Relaxed structures: CsLaPbF6

One point defect at a time was put into CsLaPbF6: F vacancy (4-fold site); F vacancy (8-fold site); F interstitial. The perfect cell has 27 atoms. Its lattice was held, and the atoms relaxed.

CsLaPbF6 (P3), relaxed in HSE06:
{"group": "P3", "cell": {"a": 6.878, "c": 3.848}, "sites": [["Cs", "1a", 0, 0, 0.9896], ["F", "3d", 0.0606, 0.6697, 0.5221], ["F", "3d", 0.4444, 0.1033, 0.0382], ["La", "1c", "2/3", "1/3", 0.536], ["Pb", "1b", "1/3", "2/3", 0.1357]]}

CsLaPbF6 (P3), relaxed in PBEsol:
{"group": "P3", "cell": {"a": 6.767, "c": 3.804}, "sites": [["Cs", "1a", 0, 0, 0.0057], ["F", "3d", 0.0616, 0.6743, 0.527], ["F", "3d", 0.4445, 0.0983, 0.0379], ["La", "1c", "2/3", "1/3", 0.5365], ["Pb", "1b", "1/3", "2/3", 0.1053]]}

CsLaPbF6 (P3), relaxed in r2SCAN+rVV10:
{"group": "P3", "cell": {"a": 6.755, "c": 3.815}, "sites": [["Cs", "1a", 0, 0, 0.9852], ["F", "3d", 0.0639, 0.3867, 0.471], ["F", "3d", 0.4457, 0.35, 0.9619], ["La", "1c", "2/3", "1/3", 0.4628], ["Pb", "1b", "1/3", "2/3", 0.911]]}

A neutral F vacancy (4-fold site) in CsLaPbF6 (P3), 27-atom cell, spin-polarized, relaxed in HSE06:
26
Lattice="6.8782 0 3.8485 -3.4391 5.9567 3.8485 -3.4391 -5.9567 3.8485" pbc="T T T"
F -1.298 -1.738 1.84
F 2.514 -0.343 1.809
F -1.003 1.98 1.901
F -1.545 -3.824 3.643
F -2.562 3.351 3.592
F 1.933 2.006 3.696
Cs -3.395 -5.894 3.813
F 0.902 -2.626 3.802
F 4.151 0.543 3.76
Cs -0.055 0.031 3.923
F -2.866 0.581 3.928
La 0.013 -4.024 5.637
La -3.361 2.292 5.636
F 2.382 -3.915 5.706
F -1.354 -2.018 5.714
La 3.409 1.927 5.662
F -0.915 2.385 5.719
F 2.343 -0.266 5.823
F 1.992 3.988 5.752
Pb -3.451 -2.027 6.866
Pb 0.088 4.011 7.148
Pb 3.336 -1.959 7.226
F -2.901 0.536 7.225
F 0.907 -2.659 7.604
Cs -0.125 -0.006 7.677
F 1.846 2.079 7.67

A neutral F vacancy (4-fold site) in CsLaPbF6 (P3), 27-atom cell, spin-polarized, relaxed in PBEsol:
26
Lattice="6.7667 0 3.8042 -3.3833 5.8601 3.8042 -3.3833 -5.8601 3.8042" pbc="T T T"
F -1.316 -1.704 1.781
F 2.421 -0.348 1.788
F -0.963 1.966 1.851
F -1.535 -3.74 3.598
F 1.869 2.007 3.649
F -2.495 3.291 3.571
F 0.906 -2.568 3.746
F 4.081 0.523 3.7
Cs -0.052 0.03 3.841
F -2.819 0.556 3.871
La 0.012 -3.962 5.564
F 2.382 -3.823 5.615
F -1.349 -1.956 5.619
La 3.353 1.901 5.591
La -3.309 2.237 5.571
F -0.887 2.299 5.648
F 2.309 -0.286 5.71
F 1.981 3.946 5.686
Pb -3.39 -1.994 6.912
Pb 3.303 -1.935 7.21
F -2.85 0.528 7.206
Pb 0.075 3.935 7.154
F 0.885 -2.626 7.502
Cs -0.107 -0.015 7.559
F 1.804 2.044 7.57
Cs 0.045 0.056 11.341

A neutral F vacancy (4-fold site) in CsLaPbF6 (P3), 27-atom cell, spin-polarized, relaxed in r2SCAN:
26
Lattice="6.8117 0 3.8383 -3.4059 5.8991 3.8383 -3.4059 -5.8991 3.8383" pbc="T T T"
F -1.339 -1.716 1.793
F 2.447 -0.368 1.807
F -0.965 1.988 1.861
F -1.542 -3.753 3.633
F -2.511 3.301 3.599
F 4.109 0.522 3.727
F 1.898 2.016 3.681
F 0.911 -2.587 3.778
Cs -0.05 0.035 3.876
F -2.841 0.557 3.905
La 0.015 -3.987 5.612
La 3.375 1.905 5.637
La -3.333 2.258 5.619
F 2.406 -3.829 5.667
F -1.371 -1.974 5.673
F -0.892 2.322 5.711
F 1.981 3.966 5.748
F 2.334 -0.308 5.769
Pb -3.427 -1.989 6.949
Pb 0.076 3.959 7.212
Pb 3.319 -1.945 7.289
F -2.874 0.543 7.274
F 0.899 -2.648 7.568
Cs -0.113 -0.018 7.632
F 1.819 2.057 7.634
Cs 0.053 0.057 11.442

A neutral F vacancy (4-fold site) in CsLaPbF6 (P3), 27-atom cell, spin-polarized, relaxed in r2SCAN+rVV10:
26
Lattice="6.7552 0 3.8151 -3.3776 5.8502 3.8151 -3.3776 -5.8502 3.8151" pbc="T T T"
F -1.371 -1.706 1.768
F 2.403 -0.374 1.786
F -0.937 1.998 1.824
F -1.535 -3.726 3.613
F -2.483 3.265 3.588
F 0.901 -2.551 3.749
F 4.078 0.512 3.691
F 1.875 2.01 3.658
Cs -0.048 0.043 3.829
F -2.813 0.542 3.872
La 0.015 -3.95 5.575
F 2.421 -3.76 5.613
F -1.384 -1.941 5.619
La 3.347 1.887 5.598
La -3.312 2.224 5.586
F 2.327 -0.337 5.707
F -0.882 2.278 5.678
F 1.972 3.941 5.712
Pb -3.409 -1.948 6.975
Pb 0.065 3.916 7.22
Pb 3.302 -1.935 7.296
F -2.828 0.548 7.27
F 0.891 -2.63 7.514
Cs -0.097 -0.026 7.575
F 1.8 2.033 7.579
Cs 0.05 0.048 11.354

A neutral F vacancy (8-fold site) in CsLaPbF6 (P3), 27-atom cell, spin-polarized, relaxed in HSE06:
26
Lattice="6.8782 0 3.8485 -3.4391 5.9567 3.8485 -3.4391 -5.9567 3.8485" pbc="T T T"
F 2.164 -0.08 1.844
F -1.419 -1.941 1.904
F 0.868 -2.724 3.603
F -1.627 -3.918 3.666
F -2.63 0.531 3.728
F 4.054 0.713 3.663
F 2.001 2.296 3.751
F -2.455 3.23 3.815
Cs 0.152 0.023 3.866
Cs 6.749 -0.03 3.867
F -4.687 -3.5 5.329
La -0.082 -3.984 5.555
F -1.18 -1.899 5.62
La -3.429 1.916 5.645
La 3.405 1.87 5.729
F 2.421 -0.324 5.81
F -4.554 -0.23 5.754
F -0.973 1.863 5.82
F 2.318 3.988 5.792
F 2.191 -3.432 6.025
Pb -0.046 3.91 6.668
Pb 3.651 -1.955 7.179
Pb -3.503 -1.929 7.166
F -2.746 0.465 7.631
F 1.886 1.991 7.597
Cs 0.057 -0.156 7.713

A neutral F vacancy (8-fold site) in CsLaPbF6 (P3), 27-atom cell, spin-polarized, relaxed in r2SCAN:
26
Lattice="6.8117 0 3.8383 -3.4059 5.8991 3.8383 -3.4059 -5.8991 3.8383" pbc="T T T"
F 2.14 -0.087 1.734
F -1.372 -1.888 1.933
F -1.614 -3.897 3.62
F 0.894 -2.671 3.611
F 3.934 0.633 3.642
F -2.599 0.522 3.723
F 2.029 2.395 3.708
Cs 6.656 -0.009 3.803
Cs 0.18 0.087 3.784
F -2.429 3.211 3.793
F -4.605 -3.51 5.316
F -1.294 -1.862 5.435
La -0.081 -3.933 5.522
La -3.388 1.903 5.627
F -4.501 -0.249 5.724
La 3.372 1.842 5.705
F 2.377 -0.318 5.786
F -0.931 1.83 5.815
F 2.272 3.949 5.803
F 2.156 -3.42 6.063
Pb -0.025 3.843 6.828
Pb -3.497 -1.878 7.313
Pb 3.658 -1.936 7.288
Cs 0.085 -0.274 7.624
F -2.68 0.465 7.602
F 1.823 1.977 7.58

A neutral F vacancy (8-fold site) in CsLaPbF6 (P3), 27-atom cell, spin-polarized, relaxed in r2SCAN+rVV10:
26
Lattice="6.7552 0 3.8151 -3.3776 5.8502 3.8151 -3.3776 -5.8502 3.8151" pbc="T T T"
F 2.126 -0.089 1.665
F -1.359 -1.863 1.923
F -1.602 -3.864 3.6
F 0.896 -2.621 3.591
F 3.875 0.601 3.613
Cs 0.179 0.122 3.714
F -2.584 0.512 3.697
F 2.028 2.417 3.673
Cs 6.593 -0.006 3.754
F -2.417 3.183 3.763
F -4.575 -3.477 5.248
F -1.293 -1.821 5.356
La -0.067 -3.889 5.485
La -3.358 1.886 5.594
F -4.459 -0.255 5.698
F 2.334 -0.326 5.724
La 3.333 1.822 5.665
F -0.903 1.811 5.783
F 2.226 3.919 5.774
F 2.185 -3.438 5.983
Pb -0.02 3.794 6.91
Pb 3.627 -1.929 7.3
Pb -3.477 -1.843 7.388
F 1.782 1.954 7.542
Cs 0.097 -0.317 7.563
F -2.627 0.47 7.56

A neutral F interstitial in CsLaPbF6 (P3), 27-atom cell, spin-polarized, relaxed in HSE06:
28
Lattice="6.8782 0 3.8485 -3.4391 5.9567 3.8485 -3.4391 -5.9567 3.8485" pbc="T T T"
F -1.475 -1.997 1.669
F -0.937 2.177 1.697
Cs 0.106 -0.035 3.356
F 4.247 0.613 3.655
F 2.015 2.078 3.677
F -1.51 -3.753 3.847
F -2.638 0.627 3.798
F -2.439 3.313 3.769
Pb 3.491 -1.932 4.063
Pb 0.041 3.93 4.174
F -0.467 2.192 5.347
F 0.068 -1.729 5.417
F -4.671 -0.189 5.424
F 1.808 4.115 5.495
La 0.156 -3.892 5.616
F 2.675 -0.345 5.616
La -3.532 1.944 5.602
La 3.53 1.934 5.634
F -0.926 5.318 5.6
F 2.597 -3.567 5.659
F -2.456 -1.779 6.086
F -2.264 3.043 7.214
Cs -0.087 0.113 7.382
F 1.947 2.117 7.443
F -2.891 0.493 7.59
F 0.911 -2.557 7.793
Pb 3.243 -1.946 7.911
Cs 0.091 0.016 11.231

A neutral F interstitial in CsLaPbF6 (P3), 27-atom cell, spin-polarized, relaxed in PBEsol:
28
Lattice="6.7667 0 3.8042 -3.3833 5.8601 3.8042 -3.3833 -5.8601 3.8042" pbc="T T T"
F -1.447 -1.935 1.665
F -0.855 2.326 1.904
Cs 0.104 -0.085 3.323
F 4.168 0.602 3.632
F 1.902 2.073 3.595
F -2.605 0.596 3.727
F -2.508 3.286 3.733
F -1.499 -3.611 3.819
Pb 3.446 -1.902 3.903
Pb 0.005 3.752 3.94
F -0.579 2.08 5.257
F 0.285 -1.671 5.397
F -4.607 -0.216 5.389
La -3.474 1.904 5.547
F 1.764 3.968 5.454
F -0.921 5.128 5.526
La 0.176 -3.826 5.555
F 2.595 -3.556 5.612
F 2.628 -0.308 5.558
La 3.423 1.944 5.592
F -2.241 -1.63 5.898
F -2.204 2.96 7.165
Cs -0.139 0.079 7.364
F 1.842 2.052 7.391
F -2.912 0.465 7.501
F 0.921 -2.57 7.708
Pb 3.251 -1.844 7.706
Cs 0.104 0.073 11.161

A neutral F interstitial in CsLaPbF6 (P3), 27-atom cell, spin-polarized, relaxed in r2SCAN:
28
Lattice="6.8117 0 3.8383 -3.4059 5.8991 3.8383 -3.4059 -5.8991 3.8383" pbc="T T T"
F -1.483 -1.946 1.681
F -0.862 2.354 1.907
Cs 0.093 -0.083 3.361
F 1.911 2.099 3.632
F 4.184 0.605 3.679
F -2.635 0.602 3.776
F -2.519 3.296 3.783
F -1.506 -3.639 3.858
Pb 3.435 -1.911 3.982
Pb 0.032 3.812 3.991
F -0.534 2.139 5.287
F 0.34 -1.717 5.43
F -4.636 -0.242 5.425
F 1.777 4.026 5.474
La 0.168 -3.876 5.611
F 2.615 -3.594 5.649
F 2.637 -0.294 5.616
La -3.518 1.92 5.596
La 3.448 1.967 5.649
F -0.917 5.173 5.573
F -2.242 -1.656 5.957
F -2.211 2.943 7.215
Cs -0.133 0.087 7.384
F 1.848 2.093 7.454
F -2.946 0.44 7.557
F 0.926 -2.59 7.773
Pb 3.262 -1.867 7.812
Cs 0.097 0.06 11.253

A neutral F interstitial in CsLaPbF6 (P3), 27-atom cell, spin-polarized, relaxed in r2SCAN+rVV10:
28
Lattice="6.7552 0 3.8151 -3.3776 5.8502 3.8151 -3.3776 -5.8502 3.8151" pbc="T T T"
F -1.495 -1.912 1.692
F -0.834 2.354 1.935
Cs 0.088 -0.088 3.366
F 1.878 2.097 3.606
F 4.136 0.588 3.67
F -1.504 -3.606 3.836
F -2.616 0.596 3.755
F -2.505 3.275 3.776
Pb 3.389 -1.898 3.916
Pb 0.023 3.785 3.913
F -0.508 2.143 5.266
F 0.417 -1.716 5.403
F -4.606 -0.27 5.408
F 1.763 4.013 5.446
F -0.921 5.152 5.54
La 0.165 -3.865 5.581
F 2.612 -3.598 5.615
F 2.598 -0.269 5.598
La -3.512 1.896 5.566
La 3.406 1.971 5.62
F -2.174 -1.635 5.877
F -2.192 2.897 7.17
Cs -0.132 0.074 7.341
F 1.804 2.089 7.417
F -2.931 0.41 7.497
F 0.933 -2.586 7.721
Pb 3.258 -1.843 7.704
Cs 0.085 0.061 11.212
